Relaxed crystal structures

K3NbTe2S2 (Fmm2), relaxed in r2SCAN+rVV10:
{"group": "Fmm2", "cell": {"a": 10.721, "b": 11.994, "c": 8.443}, "sites": [["K", "4a", 0, 0, 0], ["K", "8b", 0.25, 0.25, 0.1049], ["Nb", "4a", 0, 0, 0.5279], ["Te", "8c", 0, 0.1842, 0.3518], ["S", "8d", 0.1709, 0, 0.6825]]}

KNbS2 (P63/mmc), relaxed in r2SCAN+rVV10:
{"group": "P6_3/mmc", "cell": {"a": 3.447, "c": 15.487}, "sites": [["K", "2a", 0, 0, 0], ["Nb", "2b", 0, 0, 0.25], ["S", "4f", "1/3", "2/3", 0.1507]]}

KCu5S3 (Pmma), relaxed in r2SCAN+rVV10:
{"group": "Pmma", "cell": {"a": 9.319, "b": 3.829, "c": 8.635}, "sites": [["K", "2e", 0.25, 0, 0.5702], ["Cu", "4i", 0.0788, 0, 0.1474], ["Cu", "4j", 0.112, 0.5, 0.92], ["Cu", "2f", 0.25, 0.5, 0.2436], ["S", "2e", 0.25, 0, 0.9579], ["S", "4j", 0.0219, 0.5, 0.2972]]}

KCu5S3 (P2/m), relaxed in r2SCAN+rVV10:
{"group": "P2/m", "cell": {"a": 9.334, "b": 3.808, "c": 8.79, "beta": 99.33}, "sites": [["K", "2m", 0.2061, 0, 0.59], ["Cu", "2m", 0.1065, 0, 0.1587], ["Cu", "2m", 0.439, 0, 0.151], ["Cu", "2n", 0.0961, 0.5, 0.9127], ["Cu", "2n", 0.375, 0.5, 0.9257], ["Cu", "2n", 0.2926, 0.5, 0.2698], ["S", "2m", 0.2376, 0, 0.9644], ["S", "2n", 0.0678, 0.5, 0.3066], ["S", "2n", 0.527, 0.5, 0.2915]]}
